Relaxed surfaces of SePt2Te (R3m)

Miller indices refer to the conventional cell with roughly a = 3.9 Å, c = 20.4 Å. A slab's termination, or an adsorbate's site, needn't be the most stable one. Unless it was free, the lattice is the bulk crystal's, which may come from another functional.

A (0001) slab (4 Pt, 2 Se and 2 Te atoms), relaxed in r2SCAN with the first 4 atoms held:
8
Lattice="3.8638 0 0 -1.9319 3.3461 0 0 0 24.9485" pbc="T T F"
Pt 1.932 1.115 9.736
Te 0 0 11.051
Se 0 2.231 13.897
Pt 1.932 1.115 14.956
Se 0 0 7.141
Pt 0 2.231 8.174
Pt 0 0 16.497
Te 0 2.231 17.815
